Relaxed structures from a DFT study of Mn substituting for Ni at the Σ3 (111)[1-10] symmetric tilt grain boundary in CsCl-type NiAl

They can include metastable forms and reference structures, such as a clean host or a free molecule. Learned potentials proposed many of the starting structures, and made any amorphous part.

A periodic cell (Al64MnNi63, net moment 4.1 μB), relaxed in r2SCAN with the first 20 atoms held:
128
Lattice="8.0999 0 0 4.05 7.0148 0 0 0 27.1272" pbc="T T T"
Al 1.012 0.585 0
Al 5.062 0.585 0
Al 3.037 4.092 0
Al 7.087 4.092 0
Ni 5.062 2.923 1.181
Ni 9.112 2.923 1.181
Ni 7.087 6.43 1.181
Ni 11.137 6.43 1.181
Al 3.037 1.754 1.759
Al 7.087 1.754 1.759
Al 5.062 5.261 1.759
Al 9.112 5.261 1.759
Al 3.037 1.754 25.368
Al 7.087 1.754 25.368
Al 5.062 5.261 25.368
Al 9.112 5.261 25.368
Ni 5.062 2.923 25.946
Ni 9.112 2.923 25.946
Ni 7.087 6.43 25.946
Ni 11.137 6.43 25.946
Ni 1.013 0.585 2.58
Ni 5.063 0.583 2.579
Ni 3.036 4.094 2.58
Ni 7.09 4.094 2.58
Al 5.065 2.925 3.519
Al 9.115 2.922 3.522
Al 7.088 6.434 3.522
Al 11.143 6.434 3.522
Ni 3.04 1.756 4.287
Ni 7.094 1.756 4.287
Ni 5.067 5.266 4.287
Ni 9.117 5.264 4.275
Al 1.017 0.588 5.116
Al 5.067 0.589 5.105
Al 3.043 4.095 5.105
Al 7.092 4.095 5.105
Ni 5.069 2.928 5.966
Ni 9.119 2.924 5.971
Ni 7.091 6.437 5.971
Ni 11.147 6.437 5.972
Al 3.041 1.757 6.78
Al 7.096 1.757 6.78
Al 5.069 5.269 6.78
Al 9.118 5.266 6.755
Ni 1.019 0.59 7.613
Ni 5.069 0.578 7.566
Ni 3.034 4.103 7.566
Ni 7.103 4.102 7.567
Al 5.069 2.928 8.394
Al 9.119 2.917 8.445
Al 7.084 6.441 8.445
Al 11.155 6.442 8.445
Ni 9.12 5.267 9.212
Ni 3.066 1.772 9.302
Ni 7.074 1.772 9.303
Ni 5.07 5.243 9.303
Al 5.072 0.528 10.013
Al 2.992 4.13 10.012
Al 7.151 4.13 10.013
Al 1.022 0.591 10.056
Mn 5.073 2.93 10.998
Ni 9.124 2.928 10.996
Ni 7.097 6.44 10.996
Ni 11.152 6.44 10.996
Al 9.125 5.269 11.802
Al 2.996 1.731 11.859
Al 7.154 1.731 11.86
Al 5.075 5.332 11.86
Ni 1.025 0.593 12.417
Ni 5.075 0.63 12.363
Ni 3.083 4.082 12.362
Ni 7.068 4.082 12.363
Al 5.073 2.929 13.632
Al 9.124 2.956 13.584
Al 7.122 6.424 13.584
Al 11.125 6.423 13.583
Ni 1.025 0.591 14.756
Ni 5.074 0.583 14.75
Ni 3.042 4.102 14.75
Ni 7.106 4.102 14.75
Al 3.047 1.759 15.342
Al 7.102 1.758 15.341
Al 5.074 5.27 15.341
Al 9.123 5.267 15.349
Ni 5.074 2.929 16.159
Ni 9.123 2.929 16.161
Ni 7.098 6.436 16.161
Ni 11.148 6.436 16.16
Al 1.021 0.589 17.099
Al 5.071 0.589 17.097
Al 3.046 4.096 17.097
Al 7.096 4.097 17.097
Ni 3.044 1.757 17.865
Ni 7.095 1.757 17.864
Ni 5.069 5.265 17.864
Ni 9.12 5.265 17.872
Al 5.069 2.927 18.687
Al 9.119 2.925 18.688
Al 7.093 6.434 18.688
Al 11.145 6.435 18.688
Ni 1.018 0.588 19.55
Ni 5.068 0.586 19.547
Ni 3.042 4.096 19.547
Ni 7.094 4.096 19.547
Al 3.044 1.757 20.353
Al 7.093 1.757 20.352
Al 5.068 5.264 20.352
Al 9.118 5.265 20.356
Ni 5.069 2.927 21.157
Ni 9.119 2.926 21.158
Ni 7.093 6.434 21.158
Ni 11.144 6.434 21.158
Al 1.017 0.588 22.019
Al 5.067 0.588 22.018
Al 3.043 4.095 22.018
Al 7.092 4.095 22.019
Ni 3.041 1.756 22.841
Ni 7.092 1.756 22.841
Ni 5.067 5.264 22.841
Ni 9.117 5.264 22.842
Al 5.066 2.925 23.606
Al 9.115 2.925 23.606
Al 7.091 6.432 23.606
Al 11.14 6.432 23.606
Ni 1.013 0.585 24.547
Ni 5.062 0.585 24.547
Ni 3.038 4.092 24.547
Ni 7.087 4.092 24.547

A periodic cell (Al64MnNi63, net moment 4.3 μB), relaxed in r2SCAN with the first 20 atoms held:
128
Lattice="8.0999 0 0 4.05 7.0148 0 0 0 27.1272" pbc="T T T"
Al 1.012 0.585 0
Al 5.062 0.585 0
Al 3.037 4.092 0
Al 7.087 4.092 0
Ni 5.062 2.923 1.181
Ni 9.112 2.923 1.181
Ni 7.087 6.43 1.181
Ni 11.137 6.43 1.181
Al 3.037 1.754 1.759
Al 7.087 1.754 1.759
Al 5.062 5.261 1.759
Al 9.112 5.261 1.759
Al 3.037 1.754 25.368
Al 7.087 1.754 25.368
Al 5.062 5.261 25.368
Al 9.112 5.261 25.368
Ni 5.062 2.923 25.946
Ni 9.112 2.923 25.946
Ni 7.087 6.43 25.946
Ni 11.137 6.43 25.946
Ni 1.013 0.585 2.579
Ni 5.063 0.585 2.578
Ni 3.038 4.093 2.578
Ni 7.088 4.093 2.577
Al 5.066 2.925 3.52
Al 9.116 2.926 3.52
Al 7.092 6.432 3.52
Al 11.14 6.432 3.52
Ni 3.044 1.758 4.28
Ni 7.091 1.758 4.28
Ni 5.067 5.262 4.28
Ni 9.117 5.264 4.286
Al 1.018 0.588 5.099
Al 5.068 0.589 5.107
Al 3.044 4.095 5.107
Al 7.092 4.095 5.107
Ni 5.07 2.927 5.971
Ni 9.12 2.928 5.968
Ni 7.095 6.434 5.968
Ni 11.145 6.435 5.968
Al 3.046 1.759 6.768
Al 7.093 1.759 6.768
Al 5.069 5.264 6.768
Al 9.119 5.266 6.763
Ni 1.019 0.589 7.55
Ni 5.069 0.582 7.583
Ni 3.038 4.1 7.583
Ni 7.1 4.1 7.583
Al 5.07 2.928 8.432
Al 9.121 2.927 8.444
Al 7.095 6.436 8.444
Al 11.146 6.436 8.444
Ni 3.051 1.762 9.248
Ni 7.09 1.763 9.246
Ni 5.071 5.26 9.246
Ni 9.122 5.267 9.239
Al 1.021 0.591 9.963
Al 5.072 0.578 10.034
Al 3.036 4.105 10.034
Al 7.109 4.105 10.034
Ni 5.075 2.931 10.94
Ni 9.125 2.891 11.025
Ni 7.065 6.458 11.025
Ni 11.185 6.458 11.027
Al 9.125 5.269 11.749
Al 3.127 1.806 11.756
Al 7.025 1.806 11.754
Al 5.076 5.182 11.755
Ni 5.076 0.585 12.393
Ni 3.044 4.104 12.393
Ni 7.108 4.104 12.393
Mn 1.028 0.594 12.457
Al 5.075 2.931 13.576
Al 9.124 3.038 13.609
Al 7.193 6.384 13.609
Al 11.057 6.384 13.609
Ni 1.027 0.593 14.752
Ni 5.076 0.589 14.773
Ni 3.048 4.102 14.773
Ni 7.105 4.102 14.773
Al 3.052 1.762 15.309
Al 7.1 1.762 15.31
Al 5.076 5.268 15.31
Al 9.126 5.269 15.405
Ni 5.075 2.93 16.157
Ni 9.125 2.91 16.173
Ni 7.083 6.448 16.173
Ni 11.168 6.448 16.172
Al 1.022 0.59 17.124
Al 5.073 0.585 17.107
Al 3.042 4.101 17.107
Al 7.102 4.101 17.107
Ni 3.046 1.759 17.847
Ni 7.097 1.759 17.847
Ni 5.071 5.267 17.847
Ni 9.12 5.266 17.914
Al 5.07 2.928 18.684
Al 9.12 2.922 18.697
Al 7.091 6.438 18.697
Al 11.15 6.438 18.696
Ni 1.018 0.588 19.568
Ni 5.068 0.589 19.55
Ni 3.044 4.095 19.55
Ni 7.093 4.096 19.55
Al 3.045 1.758 20.352
Al 7.093 1.758 20.352
Al 5.069 5.264 20.352
Al 9.119 5.265 20.369
Ni 5.069 2.927 21.15
Ni 9.119 2.924 21.165
Ni 7.091 6.436 21.165
Ni 11.147 6.436 21.165
Al 1.018 0.588 22.026
Al 5.068 0.59 22.02
Al 3.045 4.094 22.02
Al 7.091 4.094 22.02
Ni 3.042 1.756 22.844
Ni 7.092 1.757 22.844
Ni 5.067 5.264 22.844
Ni 9.117 5.264 22.843
Al 5.066 2.925 23.605
Al 9.116 2.926 23.609
Al 7.091 6.432 23.609
Al 11.14 6.432 23.609
Ni 5.063 0.586 24.548
Ni 3.038 4.092 24.548
Ni 7.087 4.092 24.548
Ni 1.013 0.585 24.55

A slab (Al64MnNi63, net moment 4.2 μB), relaxed in r2SCAN with the first 20 atoms held:
128
Lattice="8.0999 0 0 4.05 7.0148 0 0 0 38.69" pbc="T T F"
Al 3.035 1.76 18.097
Al 7.085 1.76 18.097
Al 5.06 5.267 18.097
Al 9.11 5.267 18.097
Ni 5.06 2.929 18.69
Ni 9.11 2.929 18.69
Ni 7.085 6.436 18.69
Ni 11.135 6.436 18.69
Al 1.01 0.59 19.867
Al 5.06 0.59 19.867
Al 3.035 4.098 19.867
Al 7.085 4.098 19.867
Ni 5.06 2.929 21.057
Ni 9.11 2.929 21.057
Ni 7.085 6.436 21.057
Ni 11.135 6.436 21.057
Al 3.035 1.76 21.625
Al 7.085 1.76 21.625
Al 5.06 5.267 21.625
Al 9.11 5.267 21.625
Al 5.053 2.922 6.523
Al 9.102 2.922 6.523
Al 7.078 6.429 6.523
Al 11.127 6.429 6.523
Ni 1.002 0.58 7.367
Ni 5.052 0.58 7.367
Ni 3.027 4.088 7.367
Ni 7.077 4.087 7.367
Al 7.078 1.75 8.04
Al 3.028 1.75 8.04
Al 5.053 5.257 8.04
Al 9.103 5.257 8.04
Ni 5.053 2.919 8.956
Ni 9.103 2.919 8.956
Ni 7.078 6.426 8.956
Ni 11.128 6.426 8.956
Al 1.004 0.582 9.781
Al 5.053 0.582 9.781
Al 3.029 4.089 9.781
Al 7.078 4.089 9.781
Ni 3.029 1.752 10.591
Ni 7.079 1.752 10.591
Ni 5.054 5.26 10.591
Ni 9.104 5.26 10.591
Al 5.054 2.921 11.422
Al 9.104 2.921 11.422
Al 7.079 6.429 11.422
Al 11.129 6.429 11.422
Ni 1.005 0.586 12.269
Ni 5.055 0.586 12.27
Ni 3.03 4.094 12.27
Ni 7.08 4.094 12.27
Al 3.03 1.754 13.083
Al 7.08 1.754 13.083
Al 5.055 5.262 13.083
Al 9.105 5.262 13.083
Ni 5.056 2.923 13.886
Ni 9.105 2.923 13.886
Ni 7.081 6.43 13.886
Ni 11.131 6.43 13.886
Al 1.007 0.586 14.75
Al 3.032 4.094 14.75
Al 5.056 0.586 14.75
Al 7.082 4.094 14.75
Ni 3.032 1.756 15.568
Ni 7.082 1.756 15.568
Ni 5.057 5.263 15.568
Ni 9.107 5.263 15.569
Al 5.058 2.926 16.342
Al 9.108 2.926 16.342
Al 7.083 6.433 16.342
Al 11.133 6.433 16.342
Ni 1.009 0.59 17.282
Ni 5.059 0.59 17.282
Ni 3.034 4.097 17.282
Ni 7.084 4.097 17.282
Ni 1.01 0.59 22.462
Ni 5.06 0.589 22.46
Ni 3.034 4.098 22.46
Ni 7.086 4.098 22.46
Al 5.06 2.926 23.398
Al 9.11 2.924 23.398
Al 7.083 6.435 23.398
Al 11.137 6.435 23.398
Ni 9.11 5.263 24.142
Ni 3.033 1.755 24.159
Ni 7.087 1.755 24.16
Ni 5.06 5.266 24.159
Al 1.01 0.587 24.999
Al 5.06 0.587 24.986
Al 3.036 4.094 24.987
Al 7.085 4.094 24.987
Ni 5.06 2.925 25.848
Ni 9.111 2.92 25.848
Ni 7.081 6.435 25.847
Ni 11.139 6.435 25.847
Al 9.111 5.262 26.633
Al 3.035 1.754 26.663
Al 7.086 1.754 26.663
Al 5.061 5.264 26.663
Ni 1.011 0.586 27.499
Ni 5.061 0.579 27.452
Ni 3.03 4.096 27.452
Ni 7.091 4.096 27.452
Al 5.061 2.925 28.317
Al 9.111 2.913 28.333
Al 7.075 6.437 28.333
Al 11.146 6.438 28.333
Ni 9.111 5.262 29.091
Ni 3.042 1.758 29.18
Ni 7.079 1.758 29.18
Ni 5.061 5.254 29.18
Al 5.061 0.541 29.885
Al 2.997 4.116 29.885
Al 7.125 4.116 29.885
Al 1.011 0.587 29.961
Ni 9.111 2.932 30.87
Ni 7.093 6.427 30.87
Ni 11.129 6.427 30.87
Mn 5.061 2.924 31.047
Al 9.111 5.262 31.651
Al 2.952 1.707 31.753
Al 7.17 1.706 31.753
Al 5.061 5.36 31.754
Ni 5.061 0.627 32.155
Ni 3.072 4.073 32.156
Ni 7.05 4.072 32.156
Ni 1.011 0.586 32.277

A slab (Al64MnNi63, net moment 3.6 μB), relaxed in r2SCAN with the first 20 atoms held:
128
Lattice="8.0999 0 0 4.05 7.0148 0 0 0 38.69" pbc="T T F"
Al 3.035 1.76 18.097
Al 7.085 1.76 18.097
Al 5.06 5.267 18.097
Al 9.11 5.267 18.097
Ni 5.06 2.929 18.69
Ni 9.11 2.929 18.69
Ni 7.085 6.436 18.69
Ni 11.135 6.436 18.69
Al 1.01 0.59 19.867
Al 5.06 0.59 19.867
Al 3.035 4.098 19.867
Al 7.085 4.098 19.867
Ni 5.06 2.929 21.057
Ni 9.11 2.929 21.057
Ni 7.085 6.436 21.057
Ni 11.135 6.436 21.057
Al 3.035 1.76 21.625
Al 7.085 1.76 21.625
Al 5.06 5.267 21.625
Al 9.11 5.267 21.625
Al 9.11 2.925 6.416
Al 5.06 2.978 6.486
Al 7.039 6.403 6.487
Al 11.181 6.403 6.487
Ni 5.06 0.583 7.289
Ni 1.01 0.607 7.369
Ni 3.014 4.078 7.368
Ni 7.106 4.078 7.368
Al 3.082 1.726 7.965
Al 7.038 1.726 7.965
Al 5.06 5.26 8.032
Al 9.11 5.313 7.968
Ni 5.06 2.911 8.931
Mn 9.11 2.921 8.91
Ni 7.095 6.435 8.933
Ni 11.125 6.435 8.933
Al 5.06 0.586 9.749
Al 1.01 0.522 9.795
Al 3.09 4.124 9.795
Al 7.03 4.124 9.795
Ni 3.011 1.77 10.55
Ni 7.109 1.77 10.55
Ni 9.11 5.237 10.55
Ni 5.06 5.262 10.639
Al 5.06 2.914 11.415
Al 7.094 6.438 11.415
Al 11.126 6.438 11.415
Al 9.11 2.925 11.471
Ni 5.06 0.588 12.234
Ni 1.01 0.578 12.28
Ni 3.044 4.101 12.28
Ni 7.076 4.101 12.28
Al 3.038 1.755 13.076
Al 7.082 1.755 13.076
Al 5.06 5.265 13.1
Al 9.11 5.269 13.076
Ni 5.06 2.922 13.885
Ni 9.11 2.926 13.892
Ni 7.088 6.434 13.885
Ni 11.133 6.434 13.885
Al 5.06 0.588 14.741
Al 1.01 0.589 14.752
Al 3.034 4.095 14.752
Al 7.086 4.095 14.752
Ni 3.038 1.756 15.567
Ni 7.083 1.756 15.567
Ni 5.06 5.265 15.577
Ni 9.11 5.267 15.567
Al 5.06 2.925 16.341
Al 9.11 2.927 16.343
Al 7.087 6.436 16.341
Al 11.133 6.436 16.341
Ni 1.01 0.588 17.281
Ni 5.06 0.59 17.28
Ni 3.037 4.099 17.281
Ni 7.083 4.099 17.281
Ni 1.01 0.59 22.461
Ni 5.06 0.59 22.461
Ni 3.035 4.097 22.461
Ni 7.085 4.097 22.461
Al 5.06 2.926 23.397
Al 9.11 2.926 23.397
Al 7.085 6.434 23.397
Al 11.135 6.434 23.397
Ni 3.035 1.756 24.157
Ni 7.085 1.756 24.157
Ni 5.06 5.264 24.156
Ni 9.11 5.264 24.157
Al 1.01 0.587 24.991
Al 5.06 0.587 24.991
Al 3.035 4.094 24.991
Al 7.085 4.094 24.991
Ni 5.06 2.926 25.845
Ni 9.11 2.926 25.845
Ni 7.085 6.433 25.845
Ni 11.135 6.433 25.845
Al 3.035 1.755 26.654
Al 7.085 1.755 26.654
Al 5.06 5.263 26.653
Al 9.11 5.263 26.654
Ni 1.01 0.586 27.467
Ni 5.06 0.586 27.468
Ni 3.035 4.093 27.467
Ni 7.085 4.093 27.467
Al 5.06 2.925 28.331
Al 9.11 2.925 28.331
Al 7.085 6.432 28.331
Al 11.135 6.432 28.331
Ni 3.035 1.755 29.136
Ni 7.085 1.755 29.136
Ni 5.06 5.262 29.136
Ni 9.11 5.262 29.137
Al 1.01 0.586 29.916
Al 5.06 0.586 29.916
Al 3.035 4.093 29.916
Al 7.085 4.093 29.916
Ni 5.06 2.923 30.858
Ni 9.11 2.923 30.858
Ni 7.085 6.431 30.858
Ni 11.135 6.431 30.858
Al 3.035 1.754 31.673
Al 7.085 1.754 31.673
Al 5.06 5.262 31.673
Al 9.11 5.262 31.673
Ni 1.01 0.585 32.183
Ni 5.06 0.585 32.183
Ni 3.035 4.093 32.183
Ni 7.085 4.093 32.183

A slab (Al64MnNi63, net moment 4.5 μB), relaxed in r2SCAN with the first 20 atoms held:
128
Lattice="8.0999 0 0 4.05 7.0148 0 0 0 38.69" pbc="T T F"
Al 3.035 1.76 18.097
Al 7.085 1.76 18.097
Al 5.06 5.267 18.097
Al 9.11 5.267 18.097
Ni 5.06 2.929 18.69
Ni 9.11 2.929 18.69
Ni 7.085 6.436 18.69
Ni 11.135 6.436 18.69
Al 1.01 0.59 19.867
Al 5.06 0.59 19.867
Al 3.035 4.098 19.867
Al 7.085 4.098 19.867
Ni 5.06 2.929 21.057
Ni 9.11 2.929 21.057
Ni 7.085 6.436 21.057
Ni 11.135 6.436 21.057
Al 3.035 1.76 21.625
Al 7.085 1.76 21.625
Al 5.06 5.267 21.625
Al 9.11 5.267 21.625
Al 5.047 2.919 6.523
Al 9.097 2.919 6.524
Al 7.072 6.426 6.523
Al 11.122 6.427 6.523
Ni 0.997 0.577 7.367
Ni 5.047 0.578 7.368
Ni 3.022 4.085 7.368
Ni 7.071 4.085 7.368
Al 3.022 1.748 8.04
Al 7.072 1.748 8.041
Al 5.047 5.255 8.041
Al 9.097 5.255 8.04
Ni 5.048 2.916 8.956
Ni 9.098 2.916 8.956
Ni 7.073 6.424 8.956
Ni 11.123 6.424 8.956
Al 0.999 0.58 9.782
Al 5.049 0.58 9.782
Al 3.024 4.087 9.782
Al 7.074 4.087 9.782
Ni 3.024 1.75 10.591
Ni 7.074 1.75 10.591
Ni 5.049 5.258 10.591
Ni 9.099 5.258 10.591
Al 5.05 2.919 11.422
Al 9.1 2.919 11.422
Al 7.075 6.427 11.422
Al 11.125 6.427 11.422
Ni 1.001 0.584 12.27
Ni 5.051 0.584 12.27
Ni 3.026 4.092 12.27
Ni 7.076 4.092 12.27
Al 3.027 1.753 13.083
Al 7.077 1.753 13.083
Al 5.052 5.26 13.083
Al 9.102 5.26 13.083
Ni 5.052 2.921 13.886
Ni 9.102 2.921 13.886
Ni 7.078 6.429 13.886
Ni 11.127 6.429 13.886
Al 3.029 4.093 14.75
Al 7.079 4.093 14.75
Al 1.004 0.585 14.75
Al 5.054 0.585 14.75
Ni 3.03 1.755 15.568
Ni 7.08 1.755 15.568
Ni 5.055 5.262 15.568
Ni 9.105 5.262 15.568
Al 5.056 2.925 16.342
Al 9.107 2.925 16.342
Al 7.082 6.433 16.342
Al 11.132 6.433 16.342
Ni 1.009 0.59 17.281
Ni 5.059 0.59 17.282
Ni 3.034 4.097 17.282
Ni 7.084 4.097 17.281
Ni 1.01 0.589 22.46
Ni 5.06 0.589 22.458
Ni 3.035 4.097 22.459
Ni 7.085 4.097 22.459
Al 5.06 2.925 23.399
Al 9.11 2.925 23.398
Al 7.085 6.432 23.398
Al 11.135 6.432 23.398
Ni 3.034 1.754 24.154
Ni 7.086 1.754 24.154
Ni 5.06 5.264 24.154
Ni 9.11 5.261 24.153
Al 1.01 0.585 24.991
Al 5.06 0.587 24.988
Al 3.037 4.092 24.988
Al 7.084 4.092 24.988
Ni 9.111 2.921 25.846
Ni 7.085 6.431 25.846
Ni 11.136 6.431 25.846
Ni 5.061 2.923 25.851
Al 9.111 5.259 26.638
Al 3.036 1.752 26.652
Al 7.086 1.752 26.652
Al 5.061 5.26 26.652
Ni 1.011 0.583 27.467
Ni 5.061 0.571 27.465
Ni 3.026 4.095 27.466
Ni 7.095 4.095 27.465
Al 5.061 2.921 28.314
Al 9.111 2.915 28.341
Al 7.081 6.431 28.34
Al 11.141 6.431 28.34
Ni 3.033 1.75 29.136
Ni 7.089 1.749 29.136
Ni 5.061 5.261 29.137
Ni 9.111 5.258 29.098
Al 1.011 0.582 29.918
Al 5.061 0.559 29.914
Al 3.016 4.101 29.914
Al 7.106 4.101 29.914
Ni 5.061 2.919 30.774
Ni 9.111 2.861 30.933
Ni 7.037 6.454 30.931
Ni 11.187 6.455 30.931
Al 3.131 1.805 31.617
Al 6.99 1.805 31.617
Al 5.062 5.147 31.619
Al 9.112 5.257 31.642
Ni 5.061 0.556 32.197
Ni 3.017 4.099 32.198
Ni 7.108 4.099 32.198
Mn 1.01 0.58 32.534
